Relaxed structures from a DFT study of interstitial H in amorphous In-Si oxide (In:Si = 5:1)

They can include metastable forms and reference structures, such as a clean host or a free molecule. Learned potentials proposed many of the starting structures, and made any amorphous part.

A periodic cell (HIn50O95Si10, charge +1), relaxed in r2SCAN:
156
Lattice="12.7055 0 0 0 12.7055 0 0 0 12.7055" pbc="T T T"
O 6.618 2.423 0.188
In 8.546 3.187 0.29
O 3.3 4.046 0.304
O 1.474 6.629 0.269
In 4.413 9.059 0.294
O 4.755 12.575 0.34
O 4.799 6.887 0.416
O 7.925 7.685 0.371
O 12.652 9.361 0.537
In 5.341 4.002 0.605
O 0.286 3.638 0.794
O 10.61 5.668 0.81
Si 11.787 0.183 0.933
In 12.079 7.217 0.88
O 2.946 10.301 1.421
O 0.282 11.909 1.437
In 1.831 4.859 1.507
O 7.058 4.95 1.474
In 2.773 12.493 1.525
O 7.894 0.268 1.672
In 5.967 1.061 1.698
In 6.572 6.979 1.827
O 10.133 10.422 1.766
O 9.56 3.226 2.087
O 11.137 0.824 2.3
O 5.15 8.668 2.26
In 11.331 4.416 2.396
O 0.266 5.925 2.399
O 5.225 2.947 2.523
In 12.178 10.274 2.541
O 11.351 8.251 2.712
O 4.351 0.333 2.907
O 1.809 1.103 3.011
In 9.13 1.375 2.98
In 9.367 9.129 3.154
In 3.188 9.185 3.194
O 2.785 4.324 3.307
O 7.727 7.909 3.387
In 3.448 2.36 3.536
In 6.917 4.187 3.471
O 1.129 9.289 3.551
O 5.604 5.878 3.849
In 12.574 1.231 3.916
O 12.28 3.266 3.966
In 12.647 7.212 4.027
In 6.232 9.217 4.025
O 7.57 2.351 4.053
O 10.998 5.814 4.145
O 7.648 10.669 4.081
O 12.325 11.719 4.264
O 4.485 10.275 4.462
H 2.053 12.649 4.473
O 9.187 0.016 4.573
O 8.425 5.422 4.556
In 3.401 5.756 4.64
O 3.393 7.792 4.732
O 10.149 9.901 4.926
In 4.512 12.318 4.95
O 6.52 0.104 5.145
Si 7.864 11.909 5.065
O 2.421 11.974 5.079
O 1.216 6.014 5.245
Si 9.881 5.524 5.271
O 4.294 1.786 5.402
In 0.878 10.36 5.397
In 6.835 6.386 5.555
In 10.765 11.842 5.741
O 12.467 8.477 5.758
In 6.457 2.138 5.902
In 0.069 4.193 5.917
O 6.067 8.322 5.942
O 6.51 4.239 6.032
O 10.403 4.168 6
O 11.386 1.139 6.062
O 1.462 2.549 6.188
In 4.158 9.077 6.325
O 9.83 6.751 6.375
O 3.616 4.904 6.542
In 10.561 8.77 6.577
O 8.217 11.597 6.668
O 2.243 9.602 6.812
In 0.947 7.288 7.044
O 4.529 11.373 6.992
O 0.545 11.842 7.01
O 8.276 1.517 7.111
In 10.119 2.563 7.237
In 3.338 2.652 7.195
O 10.799 10.724 7.515
In 0.347 1.256 7.563
O 0.02 5.545 7.613
O 7.291 6.514 7.62
In 2.573 11.675 7.576
Si 8.112 0.063 7.857
O 5.374 2.502 7.865
O 12.046 3.037 7.968
In 6.472 4.383 8.126
Si 3.503 5.515 8.064
O 2.711 6.941 8.125
O 6.598 0.012 8.447
O 2.441 0.965 8.359
O 8.668 4.476 8.527
In 9.23 6.493 8.545
O 0.34 8.798 8.489
O 4.482 9.046 8.512
O 4.996 5.817 8.648
O 9.985 8.452 8.557
O 2.932 4.175 8.826
In 6.149 7.715 8.819
In 5.577 10.898 8.778
In 12.501 10.98 8.841
O 9.161 12.413 9.023
O 7.196 9.642 9.277
In 9.358 10.352 9.309
O 12.32 0.344 9.423
O 9.729 2.424 9.367
In 12.315 4.559 9.425
In 2.445 8.868 9.436
O 1.893 11.008 9.505
In 5.896 1.462 9.834
O 10.893 6.052 9.849
O 7.112 3.099 9.864
Si 8.673 3.537 9.879
In 11.699 8.012 9.96
O 8.213 7.165 10.327
O 11.307 10.149 10.365
O 4.552 11.873 10.38
In 2.554 0.51 10.495
In 10.921 1.242 10.629
O 4.119 1.944 10.652
O 0.986 7.718 10.673
O 1.18 5.038 10.829
In 3.131 3.78 10.911
O 5.579 7.698 10.853
O 11.863 3.178 11.014
O 3.276 6.456 10.962
O 8.943 4.331 11.287
O 6.771 12.678 11.322
O 1.619 2.335 11.369
O 5.3 4.919 11.362
Si 1.693 6.468 11.385
In 7.398 8.848 11.424
Si 4.809 6.441 11.543
O 3.041 9.254 11.474
O 8.793 10.467 11.516
Si 5.444 11.848 11.772
O 9.315 1.547 11.914
O 10.813 7.915 11.949
In 9.341 6.37 11.968
Si 0.253 2.751 12.146
O 5.887 10.307 12.179
O 2.087 12.273 12.252
In 10.674 9.973 12.449
In 1.535 10.303 12.402
In 8.554 12.415 12.457
O 12.328 1.309 12.613
O 10.771 12.126 12.593

A periodic cell (HIn50O95Si10, charge +1), relaxed in HSE06:
156
Lattice="12.7055 0 0 0 12.7055 0 0 0 12.7055" pbc="T T T"
O 6.639 2.476 0.218
In 8.595 3.102 0.251
O 3.312 4.091 0.298
O 1.463 6.602 0.263
O 7.959 7.726 0.348
In 4.411 9.097 0.31
O 4.777 12.562 0.343
O 4.838 6.968 0.361
O 12.669 9.376 0.533
In 5.348 4.037 0.608
O 0.286 3.615 0.793
O 10.623 5.683 0.828
Si 11.77 0.177 0.934
In 12.102 7.217 0.889
O 2.956 10.312 1.438
O 0.273 11.924 1.446
In 1.819 4.837 1.509
O 6.963 5.037 1.541
In 2.793 12.495 1.535
O 7.903 0.32 1.638
In 5.965 1.077 1.676
In 6.601 7.062 1.766
O 10.153 10.376 1.758
O 9.566 3.212 2.053
O 11.122 0.829 2.298
O 5.144 8.666 2.277
In 11.315 4.422 2.411
O 0.259 5.911 2.402
O 5.212 2.941 2.501
In 12.192 10.27 2.526
O 11.377 8.245 2.716
O 4.363 0.34 2.901
O 1.823 1.105 3.013
In 9.106 1.398 2.992
In 9.386 9.111 3.149
In 3.187 9.196 3.211
O 2.779 4.319 3.302
O 7.723 7.94 3.343
In 3.46 2.364 3.538
In 6.87 4.218 3.481
O 1.135 9.321 3.551
In 12.575 1.217 3.881
O 12.264 3.246 3.973
O 5.537 5.813 4.002
In 12.624 7.188 4.036
O 7.56 2.399 4.059
O 10.958 5.804 4.139
In 6.235 9.197 4.053
O 7.605 10.683 4.091
O 12.308 11.715 4.261
H 2.069 12.646 4.424
O 4.493 10.271 4.473
O 9.162 0.022 4.562
O 8.39 5.447 4.601
In 3.385 5.746 4.652
O 3.362 7.786 4.722
O 10.115 9.884 4.925
O 2.423 11.976 5.038
In 4.506 12.322 4.95
Si 7.839 11.92 5.065
O 6.507 0.128 5.155
O 1.192 6.004 5.235
Si 9.86 5.524 5.29
O 4.294 1.798 5.403
In 0.878 10.375 5.388
In 6.788 6.336 5.635
In 10.742 11.833 5.714
O 12.472 8.467 5.754
In 6.457 2.148 5.918
In 0.086 4.168 5.913
O 10.387 4.165 6.01
O 6.021 8.296 5.957
O 11.375 1.114 6.063
O 6.546 4.216 6.138
O 1.464 2.538 6.222
In 4.123 9.077 6.305
O 9.858 6.745 6.394
O 3.572 4.876 6.544
In 10.569 8.767 6.567
O 8.201 11.6 6.659
O 2.233 9.629 6.793
In 0.934 7.266 7.042
O 4.515 11.399 6.999
O 0.569 11.845 7.011
O 8.281 1.51 7.112
In 10.131 2.539 7.211
In 3.335 2.637 7.211
O 10.819 10.72 7.479
In 0.344 1.239 7.556
O 0.085 5.491 7.6
O 7.303 6.568 7.65
In 2.572 11.665 7.602
Si 8.112 0.058 7.85
O 5.358 2.481 7.892
O 12.038 3.01 7.973
Si 3.487 5.501 8.056
O 2.704 6.932 8.108
In 6.45 4.363 8.198
O 2.438 0.95 8.389
O 6.61 0.009 8.462
O 9.995 8.47 8.542
O 0.35 8.775 8.486
O 4.442 9.077 8.495
O 8.608 4.528 8.585
O 4.99 5.823 8.6
In 9.229 6.518 8.567
In 6.089 7.757 8.739
O 2.959 4.166 8.846
In 5.572 10.909 8.765
In 12.498 10.968 8.822
O 9.168 12.393 8.999
O 9.727 2.463 9.341
O 7.18 9.643 9.252
In 9.367 10.346 9.299
O 12.293 0.326 9.394
In 12.333 4.55 9.406
In 2.428 8.864 9.452
O 1.877 10.986 9.506
In 5.892 1.451 9.834
O 10.939 6.058 9.792
O 7.119 3.074 9.895
Si 8.668 3.551 9.891
In 11.707 8.01 9.957
O 11.31 10.138 10.349
O 8.32 7.189 10.377
O 4.573 11.876 10.381
In 2.576 0.516 10.517
In 10.93 1.269 10.573
O 4.13 1.941 10.675
O 0.993 7.708 10.673
O 1.204 5.032 10.813
O 5.625 7.672 10.774
In 3.13 3.77 10.926
O 11.889 3.172 10.998
O 3.283 6.489 10.957
O 8.959 4.318 11.309
O 6.782 12.681 11.34
O 1.629 2.32 11.394
O 5.298 4.941 11.364
Si 1.702 6.461 11.381
In 7.408 8.836 11.38
Si 4.821 6.468 11.508
O 3.037 9.263 11.49
O 8.805 10.455 11.499
Si 5.462 11.842 11.772
O 9.332 1.498 11.856
In 9.371 6.379 12.001
O 10.865 7.904 11.957
Si 0.253 2.732 12.148
O 5.893 10.297 12.166
O 2.11 12.274 12.268
In 10.684 9.956 12.437
In 1.55 10.315 12.417
In 8.569 12.388 12.449
O 12.298 1.299 12.599
O 10.757 12.098 12.624

A periodic cell (In50O95Si10), relaxed in r2SCAN:
155
Lattice="12.7055 0 0 0 12.7055 0 0 0 12.7055" pbc="T T T"
O 6.649 2.414 0.218
In 8.566 3.205 0.326
O 3.319 4.046 0.293
O 1.462 6.629 0.258
In 4.42 9.058 0.262
O 4.789 12.609 0.349
O 7.918 7.675 0.372
O 4.779 6.873 0.453
O 12.647 9.343 0.548
In 5.366 3.996 0.608
O 0.288 3.656 0.785
O 10.604 5.655 0.823
Si 11.802 0.181 0.92
In 12.066 7.206 0.892
O 2.97 10.316 1.396
O 0.289 11.89 1.412
In 1.85 4.862 1.496
O 7.093 4.946 1.476
In 2.831 12.532 1.463
O 7.936 0.267 1.69
In 6.016 1.072 1.757
In 6.574 6.975 1.849
O 10.141 10.424 1.781
O 9.595 3.219 2.113
O 5.175 8.695 2.233
O 11.183 0.824 2.294
In 11.373 4.385 2.406
O 0.278 5.923 2.403
O 5.25 2.972 2.526
In 12.179 10.278 2.551
O 1.846 1.296 2.679
O 11.348 8.248 2.731
O 4.366 0.35 2.908
In 9.192 1.363 3.004
In 3.205 9.188 3.166
In 9.371 9.162 3.2
O 2.817 4.358 3.29
O 7.731 7.932 3.402
In 3.461 2.375 3.494
In 6.941 4.191 3.486
O 1.149 9.318 3.532
In 0.074 1.172 3.82
O 5.641 5.903 3.822
O 7.569 2.326 4.017
O 12.3 3.188 3.977
In 12.663 7.224 4.034
In 6.226 9.261 4.007
O 7.675 10.679 4.087
O 11.057 5.771 4.182
O 12.331 11.764 4.246
O 4.466 10.298 4.434
O 8.457 5.447 4.54
O 9.182 0.029 4.61
In 3.402 5.775 4.644
O 3.424 7.806 4.709
In 4.402 12.344 4.948
O 10.183 9.924 4.955
O 6.47 0.088 5.125
Si 7.842 11.928 5.078
O 1.236 6.025 5.244
Si 9.901 5.527 5.283
O 2.398 12.072 5.32
O 4.292 1.851 5.376
In 0.981 10.451 5.357
In 6.865 6.436 5.523
O 12.499 8.518 5.733
In 10.797 11.858 5.777
In 6.443 2.128 5.871
In 0.051 4.203 5.919
O 6.077 8.354 5.914
O 6.537 4.243 5.983
O 10.385 4.166 6.025
O 11.308 1.131 6.208
O 1.439 2.577 6.192
In 4.176 9.118 6.331
O 9.844 6.769 6.369
O 3.639 4.928 6.548
In 10.621 8.787 6.608
O 8.173 11.612 6.681
O 2.23 9.508 6.847
In 0.981 7.339 7.027
O 4.563 11.299 7.014
O 0.435 11.816 7.023
O 8.229 1.536 7.13
In 3.321 2.664 7.17
In 10.1 2.561 7.271
In 2.56 11.722 7.469
In 0.324 1.258 7.561
O 0.004 5.597 7.596
O 7.285 6.524 7.598
O 10.738 10.728 7.563
O 5.365 2.516 7.841
Si 8.079 0.075 7.867
O 12.045 3.061 7.993
In 6.472 4.384 8.08
Si 3.512 5.519 8.078
O 2.701 6.927 8.161
O 2.426 0.986 8.337
O 6.566 0.013 8.459
O 8.65 4.487 8.538
In 9.226 6.499 8.537
O 0.294 8.81 8.491
O 4.505 9.005 8.533
O 9.981 8.445 8.574
O 5.007 5.806 8.669
O 2.937 4.172 8.822
In 5.566 10.878 8.803
In 6.166 7.691 8.867
In 12.495 10.984 8.855
O 9.125 12.434 9.039
O 7.202 9.642 9.306
In 9.353 10.367 9.309
O 9.706 2.436 9.389
In 12.32 4.587 9.412
In 2.445 8.905 9.396
O 1.92 11.041 9.436
O 12.339 0.353 9.46
In 5.876 1.469 9.814
O 7.088 3.108 9.861
Si 8.645 3.547 9.892
O 10.876 6.053 9.865
In 11.693 8.013 9.97
O 8.175 7.157 10.318
In 2.53 0.489 10.45
O 11.306 10.152 10.385
O 4.559 11.877 10.399
In 10.927 1.265 10.635
O 4.102 1.933 10.639
O 0.997 7.722 10.651
O 1.179 5.046 10.816
In 3.126 3.772 10.906
O 5.565 7.715 10.906
O 11.863 3.2 11.018
O 3.286 6.427 10.984
O 8.916 4.338 11.3
O 6.786 12.694 11.322
O 1.617 2.338 11.363
O 5.344 4.932 11.385
Si 1.696 6.475 11.374
In 7.406 8.862 11.439
O 3.024 9.254 11.459
O 8.797 10.477 11.533
Si 4.812 6.434 11.579
Si 5.461 11.871 11.78
O 9.338 1.569 11.941
In 9.331 6.367 11.969
O 10.799 7.913 11.958
Si 0.256 2.76 12.142
O 5.898 10.328 12.191
O 2.094 12.258 12.214
In 1.532 10.3 12.426
In 10.674 9.976 12.461
In 8.561 12.437 12.46
O 12.335 1.314 12.604
O 10.774 12.128 12.592

A periodic cell (HIn50O95Si10, charge -1), relaxed in r2SCAN:
156
Lattice="12.7055 0 0 0 12.7055 0 0 0 12.7055" pbc="T T T"
O 1.347 6.636 0.158
O 4.887 0.011 0.338
O 6.751 2.453 0.293
In 8.696 3.169 0.336
O 3.346 4.088 0.285
In 4.446 9.13 0.257
O 7.849 7.686 0.367
O 4.694 6.919 0.513
O 12.619 9.295 0.51
In 5.434 4.025 0.6
O 10.527 5.624 0.827
Si 11.839 0.137 0.894
O 0.288 3.674 0.86
In 12.001 7.183 0.871
In 2.981 12.605 1.34
O 3.014 10.388 1.383
O 0.325 11.833 1.381
In 1.871 4.903 1.477
O 7.111 5.003 1.548
O 8.02 0.243 1.626
O 10.112 10.334 1.817
In 6.155 1.156 1.897
In 6.538 6.997 1.892
O 9.641 3.188 2.164
O 5.238 8.761 2.215
O 11.27 0.792 2.296
O 1.958 1.437 2.353
In 11.376 4.412 2.396
O 0.278 5.944 2.362
O 5.239 3.07 2.511
In 12.183 10.2 2.512
O 11.318 8.172 2.738
O 4.431 0.388 2.913
In 9.254 1.291 2.973
In 3.241 9.222 3.141
O 2.817 4.414 3.3
In 9.427 9.145 3.344
In 3.479 2.416 3.406
O 1.196 9.184 3.442
O 7.732 7.914 3.498
In 0.219 1.274 3.605
In 6.964 4.189 3.551
O 7.438 2.176 3.785
O 12.377 3.282 3.863
O 5.69 5.953 3.872
In 0.055 7.242 3.983
In 6.257 9.361 3.983
O 7.719 10.746 4.002
O 11.202 5.722 4.341
O 12.176 11.367 4.264
O 4.488 10.325 4.404
O 9.197 0.047 4.638
O 8.562 5.422 4.576
In 3.511 5.801 4.652
O 3.526 7.833 4.676
In 4.348 12.343 4.928
O 6.44 0.039 5.121
H 0.859 0.777 5.095
Si 7.854 11.932 5.075
O 1.342 6.07 5.228
O 9.96 9.796 5.215
O 4.17 1.827 5.343
In 0.936 10.309 5.347
O 2.407 11.832 5.312
Si 9.979 5.48 5.382
In 7.046 6.666 5.396
In 0.09 4.319 5.701
O 12.504 8.454 5.657
In 6.376 2.048 5.809
O 6.583 4.109 5.821
In 10.791 11.785 5.811
O 6.139 8.493 5.905
O 10.429 4.085 6.095
In 4.182 9.124 6.312
O 11.111 1.021 6.512
O 1.315 2.788 6.47
O 9.889 6.713 6.465
O 3.714 4.956 6.569
O 8.143 11.613 6.678
In 10.757 8.749 6.806
O 2.198 9.353 6.899
In 0.961 7.289 7.047
O 4.521 11.255 7.028
O 0.403 11.757 7.032
O 8.131 1.54 7.1
In 3.261 2.672 7.185
In 9.993 2.554 7.392
In 0.255 1.238 7.519
O 0.006 5.462 7.533
O 7.241 6.496 7.493
In 2.506 11.629 7.468
O 10.705 10.754 7.666
O 5.306 2.512 7.757
Si 8.026 0.084 7.852
In 6.411 4.396 7.904
Si 3.536 5.524 8.102
O 2.68 6.898 8.213
O 2.385 0.921 8.265
O 12.547 8.663 8.261
O 6.5 0.017 8.411
O 11.816 2.754 8.516
O 8.555 4.457 8.527
In 9.161 6.464 8.537
O 4.564 8.951 8.517
O 5.028 5.811 8.702
O 9.79 8.442 8.663
O 2.978 4.175 8.84
In 5.556 10.868 8.805
In 6.221 7.645 8.92
In 12.476 10.932 8.882
O 9.051 12.448 9.039
O 7.172 9.642 9.343
In 9.314 10.396 9.321
In 12.285 4.577 9.4
O 1.878 10.837 9.388
O 9.388 2.345 9.47
In 2.628 8.841 9.454
O 12.579 0.306 9.631
In 5.74 1.468 9.727
O 6.856 3.193 9.843
O 10.816 6.021 9.838
Si 8.426 3.558 9.908
In 11.582 7.994 9.986
O 8.021 7.092 10.302
In 2.224 0.6 10.391
In 11.022 1.475 10.444
O 11.304 10.12 10.426
O 4.592 11.882 10.391
O 0.992 7.755 10.475
O 3.961 1.919 10.569
O 1.16 5.088 10.719
In 3.107 3.801 10.919
O 3.259 6.455 10.988
O 5.488 7.795 10.966
O 11.764 3.332 11.193
O 6.819 0.06 11.261
O 8.768 4.346 11.302
Si 1.645 6.518 11.285
O 1.525 2.444 11.353
O 5.363 5.021 11.441
In 7.37 8.903 11.447
O 2.979 9.224 11.529
O 8.786 10.489 11.521
Si 4.766 6.493 11.642
Si 5.504 11.945 11.758
O 9.54 1.577 11.986
In 9.203 6.348 11.998
O 10.698 7.872 11.962
O 2.14 12.259 12.135
Si 0.196 2.793 12.22
O 5.927 10.403 12.211
In 8.61 12.497 12.367
In 10.625 9.949 12.489
In 1.502 10.344 12.464
O 12.382 1.298 12.624
O 10.784 12.062 12.648

A periodic cell (HIn50O95Si10, charge -1), relaxed in HSE06:
156
Lattice="12.7055 0 0 0 12.7055 0 0 0 12.7055" pbc="T T T"
O 1.325 6.605 0.141
O 4.907 0.007 0.338
O 6.764 2.499 0.32
In 8.734 3.084 0.283
O 3.357 4.124 0.276
In 4.447 9.157 0.279
O 7.84 7.694 0.361
O 4.702 6.981 0.496
O 12.628 9.3 0.505
In 5.447 4.064 0.615
O 10.528 5.656 0.834
Si 11.831 0.124 0.915
O 0.281 3.665 0.864
In 12.009 7.19 0.869
In 3.015 12.625 1.334
O 3.026 10.408 1.406
O 0.317 11.826 1.401
In 1.861 4.891 1.476
O 8.04 0.296 1.596
O 7.042 5.063 1.622
O 10.118 10.282 1.809
In 6.174 1.188 1.899
In 6.538 7.044 1.897
O 9.678 3.168 2.1
O 5.234 8.772 2.235
O 11.27 0.791 2.312
O 1.999 1.46 2.351
In 11.356 4.448 2.397
O 0.279 5.95 2.357
O 5.24 3.081 2.507
In 12.186 10.181 2.511
O 11.331 8.162 2.741
O 4.453 0.407 2.906
In 9.252 1.311 2.974
In 3.24 9.23 3.16
O 2.835 4.433 3.29
In 3.504 2.439 3.409
In 9.445 9.132 3.354
O 1.204 9.178 3.441
O 7.723 7.945 3.498
In 0.242 1.366 3.553
In 6.924 4.214 3.593
O 7.444 2.204 3.768
O 12.392 3.335 3.852
O 5.674 5.963 3.959
In 0.046 7.231 3.987
In 6.259 9.405 3.981
O 7.705 10.79 3.982
O 11.168 5.724 4.332
O 12.118 11.24 4.305
O 4.482 10.345 4.399
O 9.189 0.067 4.638
O 8.54 5.438 4.627
In 3.513 5.812 4.663
O 3.529 7.839 4.678
In 4.328 12.356 4.914
H 0.698 0.645 5.005
O 6.426 0.055 5.128
Si 7.844 11.956 5.069
O 1.338 6.07 5.22
O 9.889 9.756 5.242
O 4.164 1.829 5.34
In 0.939 10.298 5.35
O 2.405 11.833 5.326
Si 9.974 5.477 5.401
In 7.05 6.73 5.401
In 0.124 4.317 5.705
O 12.501 8.43 5.661
In 6.369 2.036 5.826
O 6.579 4.067 5.84
In 10.764 11.761 5.805
O 6.133 8.543 5.891
O 10.429 4.076 6.098
In 4.177 9.142 6.305
O 1.319 2.741 6.434
O 11.109 0.98 6.535
O 9.917 6.694 6.496
O 3.675 4.939 6.567
O 8.135 11.626 6.666
In 10.761 8.737 6.805
O 2.194 9.349 6.862
In 0.966 7.287 7.048
O 4.514 11.253 7.04
O 0.418 11.753 7.047
O 8.135 1.539 7.103
In 3.252 2.661 7.19
In 10.015 2.528 7.365
In 0.262 1.21 7.508
O 0.057 5.433 7.523
O 7.238 6.545 7.485
In 2.506 11.616 7.472
O 10.716 10.741 7.656
Si 8.024 0.084 7.848
O 5.291 2.508 7.766
In 6.399 4.391 7.899
Si 3.528 5.513 8.098
O 2.68 6.89 8.211
O 2.377 0.908 8.277
O 12.539 8.643 8.255
O 6.505 0.014 8.421
O 11.845 2.742 8.499
In 9.15 6.481 8.549
O 4.553 8.953 8.514
O 8.472 4.508 8.561
O 5.03 5.804 8.668
O 9.794 8.448 8.661
O 2.994 4.163 8.85
In 5.56 10.864 8.8
In 6.208 7.652 8.907
In 12.483 10.912 8.874
O 9.054 12.438 9.023
O 7.167 9.64 9.338
In 9.323 10.391 9.312
O 9.424 2.412 9.427
In 12.294 4.57 9.381
O 1.878 10.798 9.371
In 2.65 8.829 9.496
O 12.583 0.294 9.634
In 5.724 1.456 9.725
O 10.842 6.018 9.787
O 6.865 3.145 9.866
Si 8.414 3.569 9.908
In 11.584 7.987 9.979
O 8.051 7.105 10.325
In 2.199 0.608 10.4
In 11.035 1.49 10.393
O 11.305 10.113 10.414
O 4.623 11.867 10.395
O 0.999 7.739 10.465
O 3.947 1.905 10.562
O 1.173 5.074 10.695
In 3.098 3.782 10.929
O 5.495 7.792 10.93
O 3.26 6.465 10.991
O 11.778 3.313 11.186
O 6.834 0.054 11.279
O 8.774 4.339 11.313
Si 1.645 6.501 11.274
O 1.527 2.429 11.386
In 7.372 8.897 11.434
O 5.38 5.051 11.464
O 8.797 10.472 11.512
Si 4.768 6.515 11.639
O 2.973 9.232 11.562
Si 5.524 11.937 11.763
O 9.539 1.525 11.897
In 9.195 6.357 12.023
O 10.714 7.862 11.953
O 2.149 12.261 12.143
Si 0.188 2.775 12.233
O 5.935 10.393 12.222
In 8.623 12.465 12.361
In 10.635 9.936 12.479
In 1.516 10.357 12.505
O 12.37 1.288 12.647
O 10.774 12.042 12.688

A periodic cell (HIn50O95Si10, charge +1), relaxed in r2SCAN:
156
Lattice="12.7055 0 0 0 12.7055 0 0 0 12.7055" pbc="T T T"
O 1.34 6.63 0.149
O 3.388 4.099 0.238
O 4.83 0.023 0.341
O 6.826 2.454 0.308
In 4.421 9.116 0.272
In 8.741 3.302 0.406
O 7.819 7.692 0.352
O 12.614 9.21 0.43
In 5.48 4.012 0.528
O 4.715 6.943 0.479
O 0.317 3.631 0.808
O 10.489 5.488 0.789
In 11.945 7.047 0.844
Si 11.769 0.066 0.909
O 0.265 11.743 1.343
In 1.894 4.892 1.412
O 2.986 10.356 1.393
O 7.147 4.999 1.526
In 2.955 12.568 1.456
O 7.939 0.104 1.694
O 10.159 10.319 1.794
In 6.154 1.158 1.874
In 6.541 6.994 1.897
O 9.714 3.124 2.215
O 5.2 8.757 2.247
O 11.084 0.519 2.301
O 0.272 5.852 2.348
In 12.201 10.059 2.375
O 5.268 3.091 2.455
In 11.493 4.218 2.463
O 1.953 1.32 2.673
O 11.33 8.111 2.718
O 4.468 0.386 2.926
In 9.211 1.239 2.96
In 3.198 9.216 3.144
O 2.829 4.42 3.236
In 9.418 9.176 3.34
In 3.558 2.466 3.388
In 6.944 4.186 3.537
O 7.718 7.972 3.496
O 1.154 9.476 3.485
H 11.712 12.445 3.456
O 7.414 2.164 3.781
O 5.652 5.964 3.84
In 12.655 7.086 4.014
In 6.207 9.416 3.974
O 12.445 3.091 4.095
O 11.112 5.629 4.2
O 7.781 10.669 4.158
O 12.251 12.122 4.269
In 0.754 1.247 4.416
O 4.385 10.367 4.432
O 8.488 5.45 4.521
In 3.432 5.793 4.627
O 9.158 0.081 4.698
O 3.37 7.835 4.681
O 10.396 9.964 5.009
In 4.292 12.395 4.952
Si 7.843 11.937 5.143
O 6.421 0.007 5.177
O 1.265 5.964 5.242
O 2.202 12.238 5.245
O 4.226 1.864 5.338
Si 9.92 5.501 5.288
In 0.898 10.413 5.337
In 6.983 6.665 5.375
O 12.572 8.453 5.601
In 6.42 2.046 5.815
O 6.585 4.111 5.825
O 6.065 8.496 5.869
In 10.738 11.911 5.906
In 0.007 4.178 5.955
O 10.351 4.147 6.07
O 1.376 2.398 6.213
O 9.893 6.789 6.321
In 4.136 9.124 6.305
O 11.215 1.106 6.498
O 3.648 4.887 6.514
In 10.805 8.79 6.737
O 8.182 11.617 6.738
O 2.182 9.526 6.813
In 0.978 7.3 7.009
O 4.435 11.354 7.006
O 0.346 11.738 6.999
O 8.173 1.547 7.157
In 3.301 2.624 7.174
In 10.029 2.604 7.369
O 7.246 6.509 7.463
In 2.447 11.672 7.501
O 0.036 5.545 7.596
O 10.657 10.757 7.655
In 0.229 1.22 7.759
O 5.337 2.504 7.784
Si 8.048 0.094 7.909
In 6.463 4.382 7.914
Si 3.524 5.503 8.037
O 12.03 3.066 8.056
O 2.734 6.932 8.109
O 12.561 8.693 8.224
O 6.508 0.013 8.428
O 2.359 0.931 8.395
O 8.618 4.465 8.496
In 9.169 6.485 8.467
O 4.529 8.997 8.489
O 5.02 5.782 8.631
O 9.801 8.444 8.567
O 2.927 4.16 8.783
In 5.514 10.901 8.778
In 6.204 7.649 8.88
In 12.437 10.887 8.88
O 9.055 12.463 9.115
O 7.132 9.666 9.308
In 9.269 10.368 9.31
In 12.272 4.577 9.44
O 1.836 10.829 9.406
O 9.643 2.442 9.468
In 2.628 8.835 9.488
O 12.319 0.257 9.567
In 5.857 1.499 9.76
O 7.008 3.164 9.817
O 10.798 6.015 9.806
Si 8.565 3.572 9.894
In 11.581 7.962 9.942
O 8.024 7.126 10.255
O 0.995 7.696 10.417
O 11.249 10.06 10.39
O 4.514 11.907 10.402
In 2.566 0.55 10.512
O 4.108 1.999 10.617
In 10.885 1.232 10.684
O 1.165 5.04 10.754
In 3.088 3.805 10.885
O 5.458 7.806 10.903
O 3.26 6.428 10.965
O 11.858 3.146 11.063
O 6.773 0.036 11.264
O 8.837 4.359 11.295
Si 1.647 6.493 11.28
O 1.618 2.334 11.405
O 5.422 5.049 11.4
In 7.326 8.894 11.422
O 2.952 9.216 11.539
O 8.742 10.469 11.527
Si 4.778 6.497 11.609
Si 5.451 11.944 11.775
O 10.692 7.827 11.946
In 9.17 6.355 11.983
O 9.394 1.582 12.063
Si 0.243 2.699 12.189
O 5.87 10.399 12.195
O 2.132 12.273 12.231
In 10.602 9.911 12.433
In 8.53 12.455 12.434
In 1.479 10.348 12.46
O 10.774 12.059 12.507
O 12.338 1.27 12.697
